Relaxed surfaces of MnTc2Pd3 (P-62m)

Miller indices refer to the conventional cell with roughly a = 4.8 Å, c = 4.5 Å. A slab's termination, or an adsorbate's site, needn't be the most stable one. Unless it was free, the lattice is the bulk crystal's, which may come from another functional.

A (11-20) slab (6 Mn, 18 Pd and 12 Tc atoms, net moment 1.7 μB), relaxed in r2SCAN with the first 12 atoms held:
36
Lattice="4.4418 0 0 0 8.2751 0 0 0 26.9703" pbc="T T F"
Pd 2.221 1.369 11.931
Pd 2.221 4.138 11.92
Pd 2.221 6.906 11.931
Mn 0 0 12.7
Tc 0 2.738 12.701
Tc 0 5.538 12.701
Pd 2.221 0 14.27
Pd 2.221 2.768 14.281
Pd 2.221 5.507 14.281
Tc 0 1.4 15.051
Mn 0 4.138 15.05
Tc 0 6.875 15.051
Pd 2.221 1.436 7.208
Pd 2.221 6.839 7.208
Pd 2.221 4.138 7.268
Mn 0 0 7.834
Tc 0 2.715 8.152
Tc 0 5.56 8.152
Pd 2.221 0 9.497
Pd 2.221 2.772 9.622
Pd 2.221 5.503 9.622
Tc 0 1.412 10.27
Tc 0 6.863 10.27
Mn 0 4.138 10.379
Pd 2.221 1.391 16.664
Pd 2.221 4.138 16.667
Pd 2.221 6.884 16.664
Mn 0 0 17.287
Tc 0 2.749 17.436
Tc 0 5.526 17.436
Pd 2.221 0 19.031
Pd 2.221 2.79 19.188
Pd 2.221 5.485 19.188
Tc 0 1.384 19.377
Tc 0 6.891 19.377
Mn 0 4.138 19.943

A (0001) slab (6 Mn, 18 Pd and 12 Tc atoms), relaxed in r2SCAN with the first 12 atoms held:
36
Lattice="4.6997 0 0 0 8.2751 0 0 0 25.5446" pbc="T T F"
Mn 4.694 0 11.662
Tc 2.345 1.4 11.662
Tc 4.695 2.738 11.662
Mn 2.345 4.138 11.662
Tc 4.695 5.538 11.662
Tc 2.345 6.875 11.662
Pd 1.564 0 13.883
Pd 3.925 1.369 13.883
Pd 1.575 2.768 13.883
Pd 3.914 4.138 13.883
Pd 1.575 5.507 13.883
Pd 3.925 6.906 13.883
Mn 4.687 0 6.959
Mn 2.337 4.138 6.959
Tc 2.328 1.396 7.268
Tc 4.678 2.742 7.268
Tc 4.678 5.533 7.268
Tc 2.328 6.88 7.268
Pd 3.931 1.356 9.442
Pd 1.581 2.782 9.442
Pd 1.581 5.493 9.442
Pd 3.931 6.92 9.442
Pd 1.549 0 9.451
Pd 3.899 4.138 9.451
Mn 4.689 0 16.07
Tc 2.344 1.421 16.127
Tc 4.694 2.716 16.127
Mn 2.339 4.138 16.07
Tc 4.694 5.559 16.127
Tc 2.344 6.854 16.127
Pd 1.561 0 18.238
Pd 3.911 4.138 18.238
Pd 3.927 1.366 18.27
Pd 1.577 2.772 18.27
Pd 1.577 5.503 18.27
Pd 3.927 6.91 18.27

A (11-21) slab (10 Mn, 30 Pd and 20 Tc atoms), relaxed in r2SCAN with the first 12 atoms held:
60
Lattice="8.2751 0 0 0 10.0503 0 0 0 23.1071" pbc="T T F"
Tc 1.4 2.83 11.375
Mn 4.138 2.83 11.374
Tc 6.875 2.83 11.375
Mn 0 7.855 11.374
Tc 2.738 7.855 11.375
Tc 5.538 7.855 11.375
Pd 1.369 0.128 11.733
Pd 4.138 0.133 11.723
Pd 6.906 0.128 11.733
Pd 0 5.158 11.723
Pd 2.768 5.153 11.733
Pd 5.507 5.153 11.733
Mn 4.138 5.008 7.066
Mn 0 10.033 7.066
Pd 1.384 2.248 7.407
Pd 6.891 2.248 7.407
Pd 2.754 7.273 7.407
Pd 5.521 7.273 7.407
Tc 1.257 4.955 7.454
Tc 7.018 4.955 7.454
Tc 2.881 9.98 7.454
Tc 5.394 9.98 7.454
Pd 4.138 2.445 7.566
Pd 0 7.47 7.566
Tc 2.585 3.955 9.183
Tc 5.69 3.955 9.183
Tc 1.552 8.98 9.183
Tc 6.723 8.98 9.183
Mn 0 3.802 9.375
Mn 4.138 8.827 9.375
Pd 0 1.124 9.54
Pd 4.138 6.149 9.54
Pd 2.774 1.312 9.686
Pd 5.501 1.312 9.686
Pd 1.363 6.337 9.686
Pd 6.912 6.337 9.686
Mn 0 1.772 13.363
Mn 4.138 6.797 13.363
Tc 2.716 1.723 13.491
Tc 5.559 1.723 13.491
Tc 1.421 6.748 13.491
Tc 6.854 6.748 13.491
Pd 4.138 3.988 13.738
Pd 0 9.013 13.738
Pd 1.353 4.055 13.865
Pd 6.922 4.055 13.865
Pd 2.784 9.08 13.865
Pd 5.491 9.08 13.865
Tc 1.251 0.75 15.297
Tc 7.024 0.75 15.297
Tc 2.887 5.775 15.297
Tc 5.388 5.775 15.297
Mn 4.138 0.593 15.649
Mn 0 5.618 15.649
Pd 2.793 2.891 15.882
Pd 5.482 2.891 15.882
Pd 1.344 7.916 15.882
Pd 6.931 7.916 15.882
Pd 0 2.943 16.015
Pd 4.138 7.968 16.015

A (10-10) slab (4 Mn, 12 Pd and 8 Tc atoms, net moment 1.8 μB), relaxed in r2SCAN with the first 8 atoms held:
24
Lattice="4.4418 0 0 0 4.6997 0 0 0 29.621" pbc="T T F"
Pd 2.221 1.575 12.727
Tc 0 4.695 12.758
Tc 0 2.345 14.095
Pd 2.221 3.925 14.126
Pd 2.221 1.564 15.495
Mn 0 4.694 15.495
Tc 0 2.345 16.895
Pd 2.221 3.925 16.864
Mn 0 0.012 7.187
Pd 2.221 1.62 7.256
Pd 2.221 3.964 8.52
Tc 0 2.354 8.714
Tc 0 0.001 9.943
Pd 2.221 1.582 10.011
Mn 0 2.343 11.362
Pd 2.221 3.915 11.352
Tc 0 4.697 18.239
Pd 2.221 1.573 18.267
Mn 0 2.346 19.598
Pd 2.221 3.917 19.648
Tc 0 4.675 21.016
Pd 2.221 1.58 21.066
Tc 0 2.473 22.103
Pd 2.221 3.964 22.473

A (21-30) slab (8 Mn, 24 Pd and 16 Tc atoms, net moment 2 μB), relaxed in r2SCAN with the first 18 atoms held:
48
Lattice="4.4418 0 0 0 12.5231 0 0 0 26.8789" pbc="T T F"
Pd 2.221 3.731 11.363
Tc 0 7.89 11.377
Pd 2.221 6.408 11.895
Mn 0 10.579 11.878
Tc 0 0.745 12.381
Pd 2.221 9.096 12.398
Tc 0 3.392 12.929
Pd 2.221 11.756 12.915
Pd 2.221 1.91 13.448
Mn 0 6.081 13.431
Tc 0 8.77 13.933
Pd 2.221 4.599 13.95
Pd 2.221 7.259 14.468
Tc 0 11.417 14.482
Mn 0 1.583 14.984
Pd 2.221 9.936 15.001
Pd 2.221 0.101 15.503
Tc 0 4.272 15.486
Mn 0 11.343 7.204
Pd 2.221 9.923 7.797
Pd 2.221 0.076 8.102
Tc 0 1.532 8.13
Tc 0 4.252 8.632
Mn 0 7.097 8.589
Pd 2.221 2.82 8.749
Pd 2.221 5.562 9.1
Tc 0 9.682 9.431
Pd 2.221 8.133 9.762
Tc 0 12.36 9.815
Mn 0 2.53 10.434
Pd 2.221 10.871 10.354
Pd 2.221 1.036 10.817
Tc 0 5.25 10.8
Pd 2.221 2.758 16.016
Tc 0 6.903 16.075
Mn 0 9.61 16.5
Pd 2.221 5.422 16.593
Pd 2.221 8.139 17.019
Tc 0 12.314 17.056
Tc 0 2.288 17.493
Pd 2.221 10.826 17.582
Pd 2.221 0.908 18.199
Mn 0 5.027 18.188
Tc 0 7.788 18.452
Pd 2.221 3.572 18.615
Tc 0 10.388 18.859
Pd 2.221 6.333 19.129
Pd 2.221 8.995 19.61
